Relaxed surfaces of NaKTe4Bi2 (R-3m)

Miller indices refer to the conventional cell with roughly a = 4.5 Å, c = 47.0 Å. A slab's termination, or an adsorbate's site, needn't be the most stable one. Unless it was free, the lattice is the bulk crystal's, which may come from another functional.

A (01-18) slab (8 Bi, 4 K, 4 Na and 16 Te atoms), relaxed in r2SCAN+rVV10:
32
Lattice="4.4926 0 0 0 18.8126 0 0 0 25.7169" pbc="T T F"
Te 0 4.51 7.72
K 2.246 7.253 7.77
Te 0 14.323 7.946
Te 0 0.109 8.102
Te 0 9.93 8.081
Bi 2.246 2.469 8.183
Na 2.246 16.623 8.16
Bi 2.246 12.243 8.281
Bi 0 0.079 11.11
Te 2.246 2.385 11.119
K 0 5.058 11.109
Bi 0 9.811 11.098
Na 0 14.457 11.07
Te 2.246 12.129 11.218
Te 2.246 7.699 11.313
Te 2.246 16.772 11.367
Te 0 0.384 14.404
Te 0 10.124 14.35
Te 0 14.767 14.499
K 2.246 3.026 14.608
Te 0 5.699 14.598
Bi 2.246 8.005 14.607
Na 2.246 12.439 14.647
Bi 2.246 17.085 14.619
Bi 0 14.653 17.435
Bi 0 5.615 17.534
Te 2.246 7.974 17.615
Na 0 10.274 17.557
Te 2.246 16.967 17.636
Te 2.246 12.574 17.771
K 0 0.831 17.947
Te 2.246 3.573 17.997

A (0 1 -1 11) slab (16 Bi, 8 K, 8 Na and 32 Te atoms), relaxed in r2SCAN+rVV10:
64
Lattice="8.9853 0 0 2.2463 21.2081 0 0 0 27.0757" pbc="T T F"
Na 8.986 0.318 8.058
Te 2.284 2.273 8.2
Te 6.701 2.27 8.198
Te 2.238 6.667 8.551
Te 6.745 6.672 8.558
Bi 8.985 4.421 8.657
Bi 4.494 4.689 8.675
K 4.483 9.317 9.029
K 8.994 9.328 9.051
Te 2.247 11.925 9.74
Te 6.738 11.906 9.754
Bi 9.007 14.149 10.244
Bi 4.471 14.155 10.246
Te 2.244 16.291 10.343
Te 6.738 16.27 10.342
Na 4.527 18.436 10.743
Na 8.95 18.437 10.745
Te 2.248 20.736 11.042
Bi 6.723 1.718 11.149
Te 6.739 20.774 11.084
Bi 2.264 1.72 11.152
Te 4.493 3.976 11.551
Te 8.984 3.963 11.555
K 2.241 6.633 11.973
K 6.744 6.634 11.977
Te 4.494 9.214 12.618
Te 8.983 9.216 12.622
Bi 6.737 11.337 12.699
Bi 2.247 11.34 12.774
Te 4.489 13.611 13.108
Te 8.988 13.61 13.107
Na 2.245 15.978 13.544
Na 6.74 15.969 13.532
Te 4.496 18.336 13.968
Te 8.983 18.338 13.969
Bi 6.738 20.607 14.301
Bi 2.248 20.61 14.376
Te 2.245 1.526 14.458
Te 6.741 1.524 14.454
K 4.498 4.106 15.103
K 8.98 4.105 15.099
Te 2.246 6.763 15.525
Te 6.74 6.777 15.521
Bi 4.475 9.02 15.923
Bi 9.002 9.021 15.927
Te 2.246 11.174 15.992
Te 6.737 11.212 16.034
Na 4.458 13.512 16.333
Na 9.02 13.511 16.331
Te 2.248 15.678 16.734
Te 6.741 15.657 16.733
Bi 4.514 17.792 16.83
Bi 8.963 17.798 16.831
Te 2.247 20.041 17.322
Te 6.738 20.023 17.336
K 2.256 1.423 18.046
K 6.73 1.411 18.024
Bi 2.245 6.051 18.401
Bi 6.739 6.319 18.419
Te 4.501 4.073 18.524
Te 8.979 4.067 18.518
Te 4.455 8.467 18.875
Te 9.023 8.469 18.878
Na 6.738 10.421 19.018

A (01-15) slab (12 Bi, 6 K, 6 Na and 24 Te atoms), relaxed in r2SCAN+rVV10:
48
Lattice="8.9853 0 0 2.2463 16.9799 0 0 0 26.3475" pbc="T T F"
Te 4.492 14.608 8.14
Te 8.982 14.591 8.139
Na 2.223 16.65 8.137
Bi 2.252 12.756 8.898
Bi 6.697 12.607 8.954
K 2.252 7.725 9.289
K 6.733 7.701 9.31
Te 4.524 10.364 9.267
Te 8.954 10.36 9.318
Te 4.488 5.118 9.907
Te 8.986 5.113 9.896
Bi 2.253 3.154 10.67
Bi 6.724 3.157 10.683
Te 8.979 0.866 10.949
Te 4.501 0.874 11.006
Na 4.529 15.628 11.102
Na 8.947 15.611 11.105
Te 2.25 13.279 11.824
Te 6.731 13.261 11.835
Bi 8.995 11.067 12.224
Bi 4.482 11.088 12.29
Te 2.245 8.913 12.744
Te 6.744 8.921 12.769
K 4.493 6.261 13.174
K 8.985 6.261 13.174
Te 2.241 3.602 13.579
Te 6.74 3.609 13.604
Bi 4.503 1.434 14.057
Bi 8.976 1.455 14.124
Te 4.501 16.241 14.512
Te 8.982 16.223 14.523
Na 2.285 13.892 15.243
Na 6.703 13.874 15.245
Te 4.485 11.648 15.342
Te 8.992 11.657 15.398
Bi 2.261 9.365 15.664
Bi 6.732 9.368 15.678
Te 4.497 7.404 16.44
Te 8.984 7.41 16.451
Te 9.016 2.163 17.03
K 2.252 4.822 17.037
Te 4.461 2.158 17.08
K 6.733 4.797 17.059
Bi 8.979 16.746 17.449
Bi 4.534 16.895 17.393
Na 9.009 12.852 18.21
Te 2.249 14.911 18.209
Te 6.74 14.895 18.207
